Relaxed surfaces of Fe5Ni4 (I4/mmm)

Miller indices refer to the conventional cell with roughly a = 2.5 Å, c = 32.2 Å. A slab's termination, or an adsorbate's site, needn't be the most stable one. Unless it was free, the lattice is the bulk crystal's, which may come from another functional.

A (109) slab (20 Fe and 16 Ni atoms, net moment 70.1 μB), relaxed in r2SCAN:
36
Lattice="2.5079 0 0 -1.2539 19.6546 0 0 0 20.3848" pbc="T T F"
Fe 0 5.949 6.973
Fe 1.254 8.259 7.028
Fe 1.254 12.584 7.1
Fe 1.254 16.908 7.141
Fe 0 1.607 7.211
Ni 1.254 3.77 7.182
Ni 0 10.409 7.152
Ni 0 14.725 7.177
Ni 0 19.061 7.197
Fe 0 4.375 9.138
Fe 1.254 6.645 9.085
Ni 0 8.787 9.086
Ni 0 13.138 9.133
Fe 0 0.047 9.219
Ni 1.254 2.231 9.244
Fe 1.254 10.972 9.182
Fe 1.254 15.331 9.199
Ni 0 17.503 9.164
Ni 0 7.344 11.14
Fe 1.254 5.2 11.247
Fe 1.254 9.528 11.166
Ni 0 11.726 11.221
Fe 1.254 13.898 11.186
Fe 1.254 18.257 11.203
Ni 1.254 0.788 11.299
Fe 0 2.93 11.3
Ni 0 16.091 11.252
Ni 0 5.805 13.203
Fe 1.254 7.968 13.174
Ni 0 10.169 13.188
Fe 1.254 12.321 13.244
Ni 0 14.504 13.208
Ni 0 18.82 13.233
Fe 1.254 16.645 13.284
Fe 0 1.316 13.356
Fe 1.254 3.626 13.412

A (109) slab with H added as an adsorbate (40 Fe, 1 H and 32 Ni atoms, net moment 139.3 μB), relaxed in r2SCAN with the first 36 atoms held:
73
Lattice="5.0157 0 0 -1.2539 19.6546 0 0 0 20.3848" pbc="T T F"
Fe 0 5.949 5.723
Fe 2.508 5.949 5.723
Fe 1.254 8.259 5.778
Fe 3.762 8.259 5.778
Ni 1.254 3.77 5.932
Ni 3.762 3.77 5.932
Ni 0 10.409 5.902
Ni 2.508 10.409 5.902
Fe 1.254 12.584 5.85
Fe 3.762 12.584 5.85
Ni 0 14.725 5.927
Ni 2.508 14.725 5.927
Fe 1.254 16.908 5.891
Fe 3.762 16.908 5.891
Ni 0 19.061 5.947
Ni 2.508 19.061 5.947
Fe 0 1.607 5.961
Fe 2.508 1.607 5.961
Fe 1.254 6.645 7.835
Fe 3.762 6.645 7.835
Ni 0 8.787 7.836
Ni 2.508 8.787 7.836
Fe 0 4.375 7.888
Fe 2.508 4.375 7.888
Fe 1.254 10.972 7.932
Fe 3.762 10.972 7.932
Ni 0 13.138 7.883
Ni 2.508 13.138 7.883
Fe 1.254 15.331 7.949
Fe 3.762 15.331 7.949
Ni 0 17.503 7.914
Ni 2.508 17.503 7.914
Fe 0 0.047 7.969
Fe 2.508 0.047 7.969
Ni 1.254 2.231 7.994
Ni 3.762 2.231 7.994
Ni 0.002 7.342 9.89
Ni 2.51 7.345 9.894
Fe 1.255 9.528 9.917
Fe 3.764 9.528 9.917
Fe 1.256 13.898 9.936
Fe 3.763 13.899 9.937
Ni 1.249 0.785 10.042
Ni 3.77 0.784 10.042
Fe 0.001 2.929 10.034
Fe 1.254 5.195 10.008
Fe 3.766 5.196 10.008
Ni 0.002 11.728 9.972
Ni 2.51 11.727 9.972
Ni 0.002 16.091 10.003
Ni 2.509 16.09 10.003
Fe 1.256 18.259 9.959
Fe 3.764 18.253 9.955
Fe 2.509 2.94 10.062
Ni 2.509 5.818 11.949
Fe 1.256 7.982 11.926
Fe 3.763 7.982 11.926
Ni 0.002 10.177 11.938
Ni 2.51 10.176 11.939
Ni 0.001 5.836 11.961
Fe 1.256 12.325 11.998
Fe 3.764 12.325 11.998
Ni 0.003 14.506 11.959
Ni 2.509 14.505 11.96
Fe 3.764 16.646 12.038
Fe 1.256 16.651 12.039
Ni -0.006 18.829 11.983
Ni 2.517 18.829 11.983
Fe 2.51 1.303 12.055
Fe 0.002 1.358 12.124
Fe 1.259 3.645 12.185
Fe 3.757 3.645 12.184
H 0 2.824 13.173

A (109) slab with H added as an adsorbate (40 Fe, 1 H and 32 Ni atoms, net moment 139.3 μB), relaxed in r2SCAN with the first 36 atoms held:
73
Lattice="5.0157 0 0 -1.2539 19.6546 0 0 0 20.3848" pbc="T T F"
Fe 0 5.949 5.723
Fe 2.508 5.949 5.723
Fe 1.254 8.259 5.778
Fe 3.762 8.259 5.778
Ni 1.254 3.77 5.932
Ni 3.762 3.77 5.932
Ni 0 10.409 5.902
Ni 2.508 10.409 5.902
Fe 1.254 12.584 5.85
Fe 3.762 12.584 5.85
Ni 0 14.725 5.927
Ni 2.508 14.725 5.927
Fe 1.254 16.908 5.891
Fe 3.762 16.908 5.891
Ni 0 19.061 5.947
Ni 2.508 19.061 5.947
Fe 0 1.607 5.961
Fe 2.508 1.607 5.961
Fe 1.254 6.645 7.835
Fe 3.762 6.645 7.835
Ni 0 8.787 7.836
Ni 2.508 8.787 7.836
Fe 0 4.375 7.888
Fe 2.508 4.375 7.888
Fe 1.254 10.972 7.932
Fe 3.762 10.972 7.932
Ni 0 13.138 7.883
Ni 2.508 13.138 7.883
Fe 1.254 15.331 7.949
Fe 3.762 15.331 7.949
Ni 0 17.503 7.914
Ni 2.508 17.503 7.914
Fe 0 0.047 7.969
Fe 2.508 0.047 7.969
Ni 1.254 2.231 7.994
Ni 3.762 2.231 7.994
Ni 0.002 7.332 9.881
Ni 2.51 7.336 9.885
Fe 1.252 9.518 9.923
Fe 3.768 9.518 9.923
Fe 1.255 13.889 9.948
Fe 3.764 13.889 9.948
Ni 1.256 0.788 10.049
Ni 3.764 0.787 10.048
Fe 1.257 5.193 9.998
Fe 3.764 5.193 9.998
Ni 0.001 11.713 9.955
Ni 2.51 11.724 9.978
Ni 0.002 16.088 10
Ni 2.51 16.09 10.002
Fe 1.256 18.256 9.955
Fe 3.764 18.256 9.955
Fe 0.002 2.929 10.053
Fe 2.511 2.929 10.053
Fe 1.249 7.967 11.915
Fe 3.771 7.967 11.915
Ni 2.51 10.154 11.928
Ni 0.002 5.8 11.951
Ni 2.51 5.799 11.951
Ni 0.002 10.167 11.973
Fe 1.251 12.335 12.002
Fe 3.768 12.336 12.001
Ni 0.002 14.533 11.962
Ni 2.51 14.515 11.958
Fe 1.257 16.658 12.035
Fe 3.763 16.658 12.035
Ni 0.002 18.828 11.984
Ni 2.51 18.829 11.986
Fe 0.003 1.32 12.108
Fe 2.51 1.319 12.108
Fe 1.256 3.625 12.168
Fe 3.764 3.625 12.169
H 0 11.479 13.013

A (109) slab with H added as an adsorbate (40 Fe, 1 H and 32 Ni atoms, net moment 139.2 μB), relaxed in r2SCAN with the first 36 atoms held:
73
Lattice="5.0157 0 0 -1.2539 19.6546 0 0 0 20.3848" pbc="T T F"
Fe 0 5.949 5.723
Fe 2.508 5.949 5.723
Fe 1.254 8.259 5.778
Fe 3.762 8.259 5.778
Ni 1.254 3.77 5.932
Ni 3.762 3.77 5.932
Ni 0 10.409 5.902
Ni 2.508 10.409 5.902
Fe 1.254 12.584 5.85
Fe 3.762 12.584 5.85
Ni 0 14.725 5.927
Ni 2.508 14.725 5.927
Fe 1.254 16.908 5.891
Fe 3.762 16.908 5.891
Ni 0 19.061 5.947
Ni 2.508 19.061 5.947
Fe 0 1.607 5.961
Fe 2.508 1.607 5.961
Fe 1.254 6.645 7.835
Fe 3.762 6.645 7.835
Ni 0 8.787 7.836
Ni 2.508 8.787 7.836
Fe 0 4.375 7.888
Fe 2.508 4.375 7.888
Fe 1.254 10.972 7.932
Fe 3.762 10.972 7.932
Ni 0 13.138 7.883
Ni 2.508 13.138 7.883
Fe 1.254 15.331 7.949
Fe 3.762 15.331 7.949
Ni 0 17.503 7.914
Ni 2.508 17.503 7.914
Fe 0 0.047 7.969
Fe 2.508 0.047 7.969
Ni 1.254 2.231 7.994
Ni 3.762 2.231 7.994
Ni 0.002 7.344 9.891
Ni 2.509 7.344 9.891
Fe 1.255 9.527 9.917
Fe 3.763 9.527 9.917
Fe 1.255 13.896 9.936
Fe 3.763 13.896 9.937
Ni 1.255 0.777 10.035
Fe 0.001 2.928 10.047
Fe 2.509 2.929 10.047
Fe 1.256 5.192 10.01
Fe 3.763 5.201 10
Ni 0.001 11.726 9.972
Ni 2.509 11.727 9.972
Ni 0.001 16.088 10.001
Ni 2.509 16.088 10.001
Fe 1.255 18.255 9.958
Fe 3.763 18.255 9.958
Ni 3.764 0.789 10.065
Fe 1.255 7.975 11.927
Fe 3.763 7.977 11.926
Ni 0.002 10.173 11.938
Ni 2.509 10.173 11.938
Ni 0.001 5.817 11.956
Ni 2.508 5.817 11.956
Fe 1.255 12.322 11.999
Fe 3.763 12.321 11.998
Ni 0.001 14.502 11.958
Ni 2.51 14.504 11.959
Fe 1.256 16.645 12.035
Fe 3.762 16.646 12.035
Ni 0.001 18.817 11.981
Ni 2.509 18.829 11.983
Fe -0.005 1.328 12.111
Fe 2.515 1.328 12.11
Fe 3.762 3.646 12.147
Fe 1.254 3.653 12.196
H 1.255 2.112 13.118

A (109) slab with CO added as an adsorbate (1 C, 40 Fe, 32 Ni and 1 O atoms, net moment 138.4 μB), relaxed in r2SCAN with the first 36 atoms held:
74
Lattice="5.0157 0 0 -1.2539 19.6546 0 0 0 20.3848" pbc="T T F"
Fe 0 5.949 5.723
Fe 2.508 5.949 5.723
Fe 1.254 8.259 5.778
Fe 3.762 8.259 5.778
Ni 1.254 3.77 5.932
Ni 3.762 3.77 5.932
Ni 0 10.409 5.902
Ni 2.508 10.409 5.902
Fe 1.254 12.584 5.85
Fe 3.762 12.584 5.85
Ni 0 14.725 5.927
Ni 2.508 14.725 5.927
Fe 1.254 16.908 5.891
Fe 3.762 16.908 5.891
Ni 0 19.061 5.947
Ni 2.508 19.061 5.947
Fe 0 1.607 5.961
Fe 2.508 1.607 5.961
Fe 1.254 6.645 7.835
Fe 3.762 6.645 7.835
Ni 0 8.787 7.836
Ni 2.508 8.787 7.836
Fe 0 4.375 7.888
Fe 2.508 4.375 7.888
Fe 1.254 10.972 7.932
Fe 3.762 10.972 7.932
Ni 0 13.138 7.883
Ni 2.508 13.138 7.883
Fe 1.254 15.331 7.949
Fe 3.762 15.331 7.949
Ni 0 17.503 7.914
Ni 2.508 17.503 7.914
Fe 0 0.047 7.969
Fe 2.508 0.047 7.969
Ni 1.254 2.231 7.994
Ni 3.762 2.231 7.994
Ni 0.004 7.344 9.893
Ni 2.508 7.344 9.893
Fe 1.256 9.53 9.918
Fe 3.764 9.528 9.918
Fe 1.255 13.901 9.937
Fe 3.764 13.901 9.937
Ni 1.255 0.793 10.04
Ni 3.764 0.795 10.048
Fe 0.002 2.944 10.041
Fe 2.508 2.944 10.041
Fe 1.257 5.189 10.022
Fe 3.764 5.204 10.007
Ni 0.002 11.73 9.971
Ni 2.51 11.73 9.971
Ni 0.002 16.094 10.001
Ni 2.51 16.093 10.001
Fe 1.256 18.262 9.961
Fe 3.763 18.262 9.961
Fe 1.256 7.988 11.928
Fe 3.764 7.988 11.924
Ni 0.002 10.183 11.939
Ni 2.51 10.183 11.939
Ni 0.008 5.832 11.964
Ni 2.505 5.832 11.964
Fe 1.256 12.333 11.996
Fe 3.764 12.333 11.995
Ni 0.002 14.516 11.959
Ni 2.51 14.517 11.959
Fe 1.257 16.661 12.033
Fe 3.763 16.662 12.033
Ni 0.002 18.847 11.981
Ni 2.51 18.85 11.984
Fe -0.007 1.359 12.088
Fe 2.521 1.359 12.086
Fe 1.256 3.64 12.227
Fe 3.764 3.675 12.166
C 1.261 2.583 13.703
O 1.265 2.084 14.762

A (109) slab with CO added as an adsorbate (1 C, 40 Fe, 32 Ni and 1 O atoms, net moment 138.3 μB), relaxed in r2SCAN with the first 36 atoms held:
74
Lattice="5.0157 0 0 -1.2539 19.6546 0 0 0 20.3848" pbc="T T F"
Fe 0 5.949 5.723
Fe 2.508 5.949 5.723
Fe 1.254 8.259 5.778
Fe 3.762 8.259 5.778
Ni 1.254 3.77 5.932
Ni 3.762 3.77 5.932
Ni 0 10.409 5.902
Ni 2.508 10.409 5.902
Fe 1.254 12.584 5.85
Fe 3.762 12.584 5.85
Ni 0 14.725 5.927
Ni 2.508 14.725 5.927
Fe 1.254 16.908 5.891
Fe 3.762 16.908 5.891
Ni 0 19.061 5.947
Ni 2.508 19.061 5.947
Fe 0 1.607 5.961
Fe 2.508 1.607 5.961
Fe 1.254 6.645 7.835
Fe 3.762 6.645 7.835
Ni 0 8.787 7.836
Ni 2.508 8.787 7.836
Fe 0 4.375 7.888
Fe 2.508 4.375 7.888
Fe 1.254 10.972 7.932
Fe 3.762 10.972 7.932
Ni 0 13.138 7.883
Ni 2.508 13.138 7.883
Fe 1.254 15.331 7.949
Fe 3.762 15.331 7.949
Ni 0 17.503 7.914
Ni 2.508 17.503 7.914
Fe 0 0.047 7.969
Fe 2.508 0.047 7.969
Ni 1.254 2.231 7.994
Ni 3.762 2.231 7.994
Ni 0.003 7.347 9.891
Ni 2.51 7.348 9.895
Fe 1.256 9.53 9.917
Fe 3.764 9.529 9.917
Fe 1.254 13.896 9.936
Fe 3.762 13.898 9.937
Ni 3.764 0.786 10.041
Fe 0.004 2.937 10.027
Fe 1.257 5.2 10.001
Fe 3.766 5.199 10.003
Ni 0.001 11.728 9.972
Ni 2.51 11.728 9.972
Ni 0 16.086 9.994
Ni 2.506 16.086 9.993
Fe 1.252 18.259 9.972
Fe 3.758 18.254 9.957
Ni 1.253 0.797 10.062
Fe 2.514 2.927 10.056
Fe 1.258 7.984 11.928
Fe 3.768 7.98 11.928
Ni 0.003 10.178 11.939
Ni 2.512 10.177 11.939
Ni 0.01 5.822 11.958
Ni 2.512 5.826 11.952
Fe 1.256 12.325 11.997
Fe 3.764 12.327 11.999
Ni 0.002 14.509 11.956
Ni 2.506 14.509 11.958
Fe 3.757 16.647 12.017
Fe 1.248 16.661 12.027
Ni 2.51 18.83 11.983
Ni -0.027 18.85 11.988
Fe 2.487 1.3 12.113
Fe -0.045 1.403 12.102
Fe 1.277 3.638 12.152
Fe 3.764 3.674 12.172
C 4.275 1.919 13.687
O 3.937 2.165 14.778

A (109) slab (40 Fe and 32 Ni atoms, net moment 139.6 μB), relaxed in r2SCAN with the first 36 atoms held:
72
Lattice="5.0157 0 0 -1.2539 19.6546 0 0 0 20.3848" pbc="T T F"
Fe 0 5.949 5.723
Fe 2.508 5.949 5.723
Fe 1.254 8.259 5.778
Fe 3.762 8.259 5.778
Ni 1.254 3.77 5.932
Ni 3.762 3.77 5.932
Ni 0 10.409 5.902
Ni 2.508 10.409 5.902
Fe 1.254 12.584 5.85
Fe 3.762 12.584 5.85
Ni 0 14.725 5.927
Ni 2.508 14.725 5.927
Fe 1.254 16.908 5.891
Fe 3.762 16.908 5.891
Ni 0 19.061 5.947
Ni 2.508 19.061 5.947
Fe 0 1.607 5.961
Fe 2.508 1.607 5.961
Fe 1.254 6.645 7.835
Fe 3.762 6.645 7.835
Ni 0 8.787 7.836
Ni 2.508 8.787 7.836
Fe 0 4.375 7.888
Fe 2.508 4.375 7.888
Fe 1.254 10.972 7.932
Fe 3.762 10.972 7.932
Ni 0 13.138 7.883
Ni 2.508 13.138 7.883
Fe 1.254 15.331 7.949
Fe 3.762 15.331 7.949
Ni 0 17.503 7.914
Ni 2.508 17.503 7.914
Fe 0 0.047 7.969
Fe 2.508 0.047 7.969
Ni 1.254 2.231 7.994
Ni 3.762 2.231 7.994
Ni 0.002 7.343 9.892
Ni 2.51 7.343 9.892
Fe 1.256 9.527 9.919
Fe 3.764 9.527 9.918
Fe 1.256 13.898 9.937
Fe 3.764 13.898 9.937
Ni 1.256 0.786 10.048
Ni 3.764 0.786 10.049
Fe 1.257 5.198 10
Fe 3.765 5.199 9.999
Ni 0.002 11.726 9.972
Ni 2.51 11.726 9.973
Ni 0.002 16.091 10.004
Ni 2.51 16.091 10.004
Fe 1.256 18.256 9.956
Fe 3.764 18.256 9.956
Fe 0.003 2.93 10.052
Fe 2.509 2.93 10.052
Fe 1.256 7.966 11.928
Fe 3.764 7.968 11.928
Ni 0.003 10.168 11.939
Ni 2.51 10.168 11.939
Ni 0.002 5.802 11.956
Ni 2.51 5.802 11.956
Fe 1.256 12.319 11.998
Fe 3.764 12.319 11.998
Ni 0.002 14.502 11.959
Ni 2.51 14.502 11.959
Fe 1.257 16.645 12.04
Fe 3.764 16.646 12.039
Ni 0.002 18.824 11.985
Ni 2.51 18.824 11.986
Fe 0.002 1.32 12.106
Fe 2.509 1.319 12.106
Fe 1.255 3.625 12.169
Fe 3.763 3.622 12.164
